Relaxed structures from a DFT study of SiMe3Cl adsorbed on bare monoclinic ZrO2(-111)

They can include metastable forms and reference structures, such as a clean host or a free molecule. Learned potentials proposed many of the starting structures, and made any amorphous part.

A slab (C3ClH9O72SiZr36), relaxed in r2SCAN+rVV10 with the first 36 atoms held:
122
Lattice="11.9703 0 0 -4.9808 11.1149 0 0 0 30" pbc="T T F"
O 8.003 3.232 5
O 2.352 6.937 5
O -3.298 10.642 5
O 10.682 0.442 5.446
O 5.032 4.147 5.446
O -0.619 7.852 5.446
O 4.436 0.532 5.537
O -1.214 4.237 5.537
O 5.106 7.942 5.537
O 8.232 0.659 5.926
Zr 9.528 2.347 5.899
O 2.582 4.364 5.926
Zr 3.877 6.052 5.899
O -3.069 8.069 5.926
Zr -1.773 9.757 5.899
O 1.8 2.027 6.142
O 8.12 5.732 6.142
O 2.47 9.437 6.142
Zr 3.832 2.599 6.155
Zr -1.819 6.304 6.155
Zr 4.501 10.009 6.155
Zr 6.307 0.128 6.431
Zr 0.589 0.353 6.428
Zr 0.657 3.833 6.431
Zr 6.909 4.058 6.428
Zr 6.976 7.538 6.431
Zr 1.258 7.763 6.428
O 5.876 2.143 6.948
O 0.226 5.848 6.948
O 6.546 9.553 6.948
O -0.562 2.257 7.149
O 5.758 5.962 7.149
O 0.108 9.667 7.149
O 8.593 3.098 7.498
O 2.943 6.803 7.498
O -2.708 10.508 7.498
O 3.777 2.974 8.124
O -1.872 6.664 8.139
O 4.445 10.384 8.14
O 6.699 0.211 8.511
O 1.039 3.921 8.51
O 7.369 7.63 8.51
O 0.244 0.312 8.736
O 6.555 4.01 8.738
O 0.921 7.724 8.736
Zr -0.11 5.777 9.045
Zr 6.206 9.486 9.044
Zr 5.556 2.065 9.054
O 4.25 0.465 9.161
O -1.399 4.179 9.22
O 4.917 7.886 9.167
Zr -0.293 2.307 9.303
Zr 6.056 6.002 9.302
Zr 0.395 9.707 9.287
Zr 8.595 3.601 9.525
Zr 2.975 7.332 9.517
Zr -2.674 11.006 9.488
O 9.75 1.729 9.612
O 4.109 5.431 9.648
O -1.558 9.134 9.61
Zr 2.807 3.85 9.727
Zr 8.441 0.15 9.78
Zr -2.858 7.532 9.763
O 1.767 1.89 10.071
O 8.115 5.595 10.068
O 2.458 9.317 10.085
O 7.306 1.981 10.291
O 1.651 5.697 10.286
O -3.998 9.399 10.296
O 4.475 2.854 10.628
O -1.066 6.662 10.663
O 5.235 10.351 10.666
O 6.127 6.651 11.283
O 0.436 10.253 11.303
O -0.219 2.833 11.366
O 3.268 7.366 11.649
O -2.365 11.082 11.626
O 8.966 3.633 11.666
O 2.47 3.764 11.841
O 8.116 0.098 11.895
O -3.175 7.474 11.862
Zr 1.536 1.79 12.245
O 6.451 3.947 12.173
Zr 7.742 5.542 12.402
Zr 2.042 5.776 12.363
Zr 2.134 9.275 12.372
Zr -3.592 9.481 12.372
Zr 7.707 2.111 12.482
O 0.286 0.2 12.64
Zr 4.529 3.351 12.585
Zr -1.107 7.037 12.633
Zr 5.223 10.731 12.638
O 0.918 7.593 12.655
O 5.764 1.613 12.906
Zr -1.272 3.584 12.898
O 0.145 5.224 12.937
Zr 5.145 7.296 12.882
Zr -0.481 10.996 12.906
O 6.485 8.973 12.957
O 9.777 1.603 13.143
O 3.921 5.381 13.23
O 3.298 1.755 13.342
O -2.283 5.5 13.284
O -1.717 9.108 13.253
O 4.003 9.173 13.345
O 6.618 6.332 13.798
O 1.031 10.108 13.801
O 0.452 2.671 13.909
Cl 7.998 3.378 14.673
H 1.938 0.43 15.525
Si 0.734 2.596 15.545
H 3.127 3.255 15.576
H 2.083 4.683 15.642
H 0.199 0.18 15.754
C 1.044 0.819 16.023
C 2.201 3.654 15.994
H -1.039 4.271 16.066
H 10.298 2.63 16.201
C -0.794 3.252 16.386
H 1.205 0.719 17.099
H 2.323 3.698 17.079
H -0.644 3.297 17.468
